Relaxed structures from a DFT study of Ti on Ru's site in Ru (P63/mmc)

They can include metastable forms and reference structures, such as a clean host or a free molecule. Learned potentials proposed many of the starting structures, and made any amorphous part.

A periodic cell (Ru215Ti), relaxed in r2SCAN:
216
Lattice="12.1703 -7.0265 0 0 -14.0531 0 0 0 -17.0541" pbc="T T T"
Ru 5.41 -17.174 -15.988
Ru 8.115 -17.177 -15.988
Ru 10.802 -17.165 -15.988
Ru 4.055 -14.833 -15.988
Ru 6.76 -14.835 -15.988
Ru 9.466 -14.831 -15.988
Ti 0 -12.492 -15.988
Ru 2.722 -12.484 -15.988
Ru 5.412 -12.493 -15.988
Ru 8.114 -12.492 -15.988
Ru 10.82 -12.492 -15.988
Ru 4.055 -10.151 -15.988
Ru 9.463 -10.151 -15.988
Ru 1.368 -10.138 -15.988
Ru 6.761 -10.147 -15.988
Ru 0 -7.809 -15.988
Ru 2.704 -7.804 -15.988
Ru 5.41 -7.809 -15.988
Ru 8.115 -7.806 -15.988
Ru 10.816 -7.826 -15.988
Ru 1.35 -5.465 -15.988
Ru 4.057 -5.465 -15.988
Ru 6.759 -5.467 -15.988
Ru 9.448 -5.457 -15.988
Ru 0 -3.121 -15.988
Ru 2.707 -3.124 -15.988
Ru 1.354 -0.8 -15.988
Ru 9.473 -17.961 -13.86
Ru 5.407 -15.613 -13.856
Ru 8.114 -15.615 -13.856
Ru 10.817 -15.613 -13.853
Ru 4.059 -13.272 -13.853
Ru 6.766 -13.274 -13.855
Ru 9.465 -13.268 -13.855
Ru 2.698 -10.934 -13.86
Ru 5.409 -10.93 -13.856
Ru 8.11 -10.933 -13.855
Ru 10.818 -10.93 -13.856
Ru 1.353 -8.586 -13.853
Ru 4.057 -8.588 -13.856
Ru 6.763 -8.587 -13.856
Ru 9.465 -8.59 -13.853
Ru 0 -6.248 -13.856
Ru 2.706 -6.242 -13.855
Ru 5.405 -6.247 -13.855
Ru 8.111 -6.246 -13.853
Ru 1.352 -3.903 -13.856
Ru 4.06 -3.907 -13.855
Ru 6.762 -3.904 -13.856
Ru 0 -1.554 -13.86
Ru 2.705 -1.563 -13.853
Ru 1.359 -13.276 -13.837
Ru 0 -10.922 -13.837
Ru 10.811 -6.25 -13.837
Ru 9.461 -19.513 -11.716
Ru 5.409 -17.174 -11.724
Ru 8.114 -17.176 -11.726
Ru 10.811 -17.175 -11.716
Ru 4.056 -14.834 -11.723
Ru 6.76 -14.835 -11.724
Ru 9.465 -14.832 -11.723
Ru 0 -12.492 -11.74
Ru 2.709 -12.486 -11.716
Ru 5.411 -12.491 -11.723
Ru 8.114 -12.492 -11.724
Ru 10.819 -12.492 -11.724
Ru 9.465 -10.151 -11.723
Ru 1.359 -10.148 -11.716
Ru 4.056 -10.15 -11.726
Ru 6.761 -10.148 -11.724
Ru 0 -7.808 -11.723
Ru 2.706 -7.805 -11.723
Ru 5.41 -7.808 -11.724
Ru 8.114 -7.807 -11.723
Ru 10.82 -7.814 -11.716
Ru 1.351 -5.466 -11.724
Ru 4.057 -5.465 -11.724
Ru 6.759 -5.465 -11.723
Ru 0 -3.122 -11.726
Ru 2.705 -3.125 -11.723
Ru 1.35 -0.788 -11.716
Ru 9.467 -17.957 -9.595
Ru 5.409 -15.615 -9.592
Ru 8.114 -15.615 -9.593
Ru 10.817 -15.612 -9.59
Ru 1.352 -13.272 -9.594
Ru 4.059 -13.273 -9.59
Ru 6.762 -13.273 -9.592
Ru 9.466 -13.271 -9.592
Ru 0 -10.931 -9.594
Ru 2.703 -10.931 -9.595
Ru 5.409 -10.93 -9.593
Ru 8.113 -10.93 -9.592
Ru 10.818 -10.93 -9.593
Ru 1.353 -8.586 -9.59
Ru 4.057 -8.588 -9.593
Ru 6.761 -8.588 -9.592
Ru 9.464 -8.59 -9.59
Ru 0 -6.245 -9.592
Ru 2.704 -6.245 -9.592
Ru 5.408 -6.247 -9.592
Ru 8.111 -6.246 -9.59
Ru 10.818 -6.246 -9.594
Ru 1.352 -3.904 -9.593
Ru 4.058 -3.904 -9.592
Ru 6.761 -3.904 -9.593
Ru 0 -1.56 -9.595
Ru 2.706 -1.563 -9.59
Ru 9.465 -19.517 -7.461
Ru 8.114 -17.176 -7.461
Ru 10.816 -17.177 -7.461
Ru 4.057 -14.834 -7.461
Ru 6.761 -14.834 -7.461
Ru 9.466 -14.833 -7.461
Ru 0 -12.492 -7.461
Ru 2.705 -12.49 -7.461
Ru 5.41 -12.492 -7.461
Ru 8.114 -12.492 -7.461
Ru 10.818 -12.491 -7.461
Ru 1.354 -10.15 -7.461
Ru 4.056 -10.15 -7.461
Ru 6.761 -10.149 -7.461
Ru 9.465 -10.15 -7.461
Ru 0 -7.807 -7.461
Ru 2.705 -7.807 -7.461
Ru 5.409 -7.808 -7.461
Ru 8.113 -7.808 -7.461
Ru 10.819 -7.808 -7.461
Ru 1.352 -5.465 -7.461
Ru 4.057 -5.465 -7.461
Ru 6.761 -5.465 -7.461
Ru 0 -3.122 -7.461
Ru 2.705 -3.123 -7.461
Ru 5.409 -3.123 -7.461
Ru 1.351 -0.782 -7.461
Ru 9.467 -17.957 -5.327
Ru 5.409 -15.615 -5.33
Ru 8.114 -15.615 -5.33
Ru 10.817 -15.612 -5.332
Ru 1.352 -13.272 -5.328
Ru 4.059 -13.273 -5.332
Ru 6.762 -13.273 -5.33
Ru 9.466 -13.271 -5.33
Ru 0 -10.931 -5.328
Ru 2.703 -10.931 -5.327
Ru 5.409 -10.93 -5.33
Ru 8.113 -10.93 -5.33
Ru 10.818 -10.93 -5.33
Ru 1.353 -8.586 -5.332
Ru 4.057 -8.588 -5.33
Ru 6.761 -8.588 -5.33
Ru 9.464 -8.59 -5.332
Ru 0 -6.245 -5.33
Ru 2.704 -6.245 -5.33
Ru 5.408 -6.247 -5.33
Ru 8.111 -6.246 -5.332
Ru 10.818 -6.246 -5.328
Ru 1.352 -3.904 -5.33
Ru 4.058 -3.904 -5.33
Ru 6.761 -3.904 -5.33
Ru 0 -1.56 -5.327
Ru 2.706 -1.563 -5.332
Ru 9.461 -19.513 -3.207
Ru 5.409 -17.174 -3.198
Ru 8.114 -17.176 -3.196
Ru 10.811 -17.175 -3.207
Ru 4.056 -14.834 -3.2
Ru 6.76 -14.835 -3.198
Ru 9.465 -14.832 -3.199
Ru 0 -12.492 -3.182
Ru 2.709 -12.486 -3.207
Ru 5.411 -12.491 -3.199
Ru 8.114 -12.492 -3.198
Ru 10.819 -12.492 -3.198
Ru 9.465 -10.151 -3.199
Ru 1.359 -10.148 -3.207
Ru 4.056 -10.15 -3.196
Ru 6.761 -10.148 -3.198
Ru 0 -7.808 -3.2
Ru 2.706 -7.805 -3.199
Ru 5.41 -7.808 -3.198
Ru 8.114 -7.807 -3.2
Ru 10.82 -7.814 -3.207
Ru 1.351 -5.466 -3.198
Ru 4.057 -5.465 -3.198
Ru 6.759 -5.465 -3.199
Ru 0 -3.122 -3.196
Ru 2.705 -3.125 -3.199
Ru 1.35 -0.788 -3.207
Ru 9.473 -17.961 -1.062
Ru 5.407 -15.613 -1.066
Ru 8.114 -15.615 -1.066
Ru 10.817 -15.613 -1.069
Ru 1.359 -13.276 -1.085
Ru 4.059 -13.272 -1.069
Ru 6.766 -13.274 -1.067
Ru 9.465 -13.268 -1.067
Ru 0 -10.922 -1.085
Ru 2.698 -10.934 -1.062
Ru 5.409 -10.93 -1.066
Ru 8.11 -10.933 -1.067
Ru 10.818 -10.93 -1.066
Ru 1.353 -8.586 -1.069
Ru 4.057 -8.588 -1.066
Ru 6.763 -8.587 -1.066
Ru 9.465 -8.59 -1.069
Ru 0 -6.248 -1.066
Ru 2.706 -6.242 -1.067
Ru 5.405 -6.247 -1.067
Ru 8.111 -6.246 -1.069
Ru 10.811 -6.25 -1.085
Ru 1.352 -3.903 -1.066
Ru 4.06 -3.907 -1.067
Ru 6.762 -3.904 -1.066
Ru 0 -1.554 -1.062
Ru 2.705 -1.563 -1.069
